Relaxed structures: La0.5Y0.5Sc0.75Lu0.25O3/LaScO3 on LaScO3(001)

Each layer is strained to the substrate's lattice, and an alloy is one ordered cell. In a superlattice, the layers' middles were held while the interfaces relaxed.

Bulk La0.5Y0.5Sc0.75Lu0.25O3, strained in its (001) plane, started from a⁻a⁻c⁺ tilts (La0.5Y0.5Sc0.75Lu0.25O3), relaxed in r2SCAN:
{"group": "P-1", "cell": {"a": 5.733, "b": 5.733, "c": 8.043, "alpha": 90.1, "beta": 90.36, "gamma": 90.0}, "sites": [["La", "2i", 0.0462, 0.5089, 0.7526], ["Lu", "1h", 0.5, 0.5, 0.5], ["O", "2i", 0.0612, 0.8964, 0.249], ["O", "2i", 0.1873, 0.3003, 0.4445], ["O", "2i", 0.2036, 0.2958, 0.0567], ["O", "2i", 0.3054, 0.8043, 0.9386], ["O", "2i", 0.3076, 0.8167, 0.5714], ["O", "2i", 0.465, 0.3684, 0.7564], ["Sc", "1a", 0, 0, 0], ["Sc", "1b", 0, 0, 0.5], ["Sc", "1e", 0.5, 0.5, 0], ["Y", "2i", 0.4486, 0.0132, 0.2426]]}

Bulk La0.5Y0.5Sc0.75Lu0.25O3, strained in its (001) plane, started from a⁻a⁻c⁻ tilts (La0.5Y0.5Sc0.75Lu0.25O3), relaxed in r2SCAN:
{"group": "P-1", "cell": {"a": 5.733, "b": 5.733, "c": 8.161, "alpha": 90.11, "beta": 90.54, "gamma": 90.0}, "sites": [["La", "2i", 0.0019, 0.5001, 0.2568], ["Lu", "1h", 0.5, 0.5, 0.5], ["O", "2i", 0.0295, 0.092, 0.7555], ["O", "2i", 0.18, 0.308, 0.4688], ["O", "2i", 0.2065, 0.7083, 0.9443], ["O", "2i", 0.2949, 0.8029, 0.5727], ["O", "2i", 0.3118, 0.1876, 0.0472], ["O", "2i", 0.4806, 0.6191, 0.2426], ["Sc", "1a", 0, 0, 0], ["Sc", "1b", 0, 0, 0.5], ["Sc", "1e", 0.5, 0.5, 0], ["Y", "2i", 0.4356, 0.0018, 0.7808]]}

A superlattice of the two layers (18 La, 3 Lu, 72 O, 21 Sc and 6 Y atoms), relaxed in r2SCAN:
120
Lattice="5.733 0 0 0 5.733 0 0.0383 -0.1376 48.4345" pbc="T T T"
Sc 2.865 2.851 0.003
Sc 0.036 5.718 0.019
O 4.11 1.204 0.461
O 4.629 3.977 0.471
O 0.616 0.329 2.02
Y 5.643 2.546 1.973
O 2.107 3.057 1.957
La 2.934 5.463 1.959
O 4.668 3.964 3.434
O 4.029 1.07 3.551
Lu 2.865 2.846 4.017
Sc 0.007 5.707 4.022
O 1.715 4.623 4.486
O 1.052 1.737 4.595
O 5.142 5.346 6.041
La 2.824 0.228 6.053
O 3.63 2.626 6.081
Y 0.087 3.126 6.095
O 1.135 1.704 7.549
O 1.709 4.519 7.587
Sc 2.88 2.816 8.043
Sc 0.014 5.683 8.043
O 4.052 1.114 8.499
O 4.626 3.929 8.537
O 0.611 0.288 10.046
Y 5.675 2.509 9.994
O 2.129 3.005 10.002
La 2.935 5.406 10.032
O 4.702 3.898 11.49
O 4.031 1.002 11.618
Lu 2.887 2.791 12.064
Sc 0.021 5.658 12.064
O 1.743 4.581 12.51
O 1.073 1.685 12.639
La 2.84 0.177 14.096
O 3.645 2.578 14.126
Y 0.1 3.073 14.134
O 5.163 5.294 14.083
O 1.149 1.654 15.593
O 1.723 4.468 15.629
Sc 2.892 2.767 16.088
Sc 0.029 5.632 16.087
O 4.066 1.063 16.541
O 4.639 3.88 16.582
Y 5.685 2.458 18.036
O 0.634 0.239 18.089
O 2.143 2.958 18.051
La 2.953 5.357 18.077
O 4.722 3.85 19.537
O 4.062 0.966 19.642
Lu 2.909 2.74 20.116
Sc 0.035 5.612 20.11
O 1.746 4.517 20.583
O 1.107 1.623 20.7
O 5.158 5.259 22.114
La 2.838 0.123 22.176
O 3.667 2.531 22.177
Y 0.13 3.041 22.161
O 1.144 1.613 23.665
O 1.662 4.386 23.675
Sc 2.907 2.738 24.133
Sc 5.736 5.604 24.117
O 4.028 1.007 24.568
O 4.555 3.921 24.609
O 0.595 0.047 26.145
La 5.717 2.505 26.15
O 2.335 2.897 26.162
La 2.956 5.356 26.193
O 4.088 1.035 27.775
O 4.594 3.9 27.773
Sc 2.906 2.724 28.19
Sc 0.04 5.597 28.185
O 1.225 1.55 28.614
O 1.729 4.423 28.604
La 2.852 0.09 30.216
O 3.468 2.553 30.215
La 0.092 2.957 30.211
O 5.212 5.419 30.212
O 1.22 1.554 31.816
O 1.723 4.42 31.816
Sc 2.905 2.729 32.239
Sc 0.038 5.595 32.239
O 4.087 1.038 32.663
O 4.589 3.904 32.663
O 0.602 0.038 34.264
La 5.716 2.499 34.264
O 2.341 2.904 34.264
La 2.96 5.366 34.264
O 4.087 1.038 35.865
O 4.589 3.904 35.865
Sc 2.905 2.729 36.288
Sc 0.038 5.595 36.288
O 1.22 1.554 36.712
O 1.723 4.42 36.712
La 2.85 0.092 38.313
O 3.468 2.554 38.313
La 0.094 2.958 38.313
O 5.208 5.42 38.313
O 1.22 1.553 39.914
O 1.724 4.421 39.915
Sc 2.906 2.728 40.337
Sc 0.038 5.595 40.338
O 4.086 1.036 40.76
O 4.591 3.902 40.76
O 0.598 0.037 42.363
La 5.719 2.498 42.365
O 2.343 2.903 42.36
La 2.957 5.365 42.359
O 4.081 1.032 43.971
O 4.585 3.905 43.961
Sc 2.904 2.731 44.384
Sc 0.037 5.591 44.389
O 1.216 1.555 44.8
O 1.722 4.419 44.797
La 2.854 0.097 46.379
O 3.475 2.557 46.41
La 0.093 2.948 46.422
O 5.215 5.407 46.427
O 1.255 1.531 47.963
O 1.783 4.445 48.003
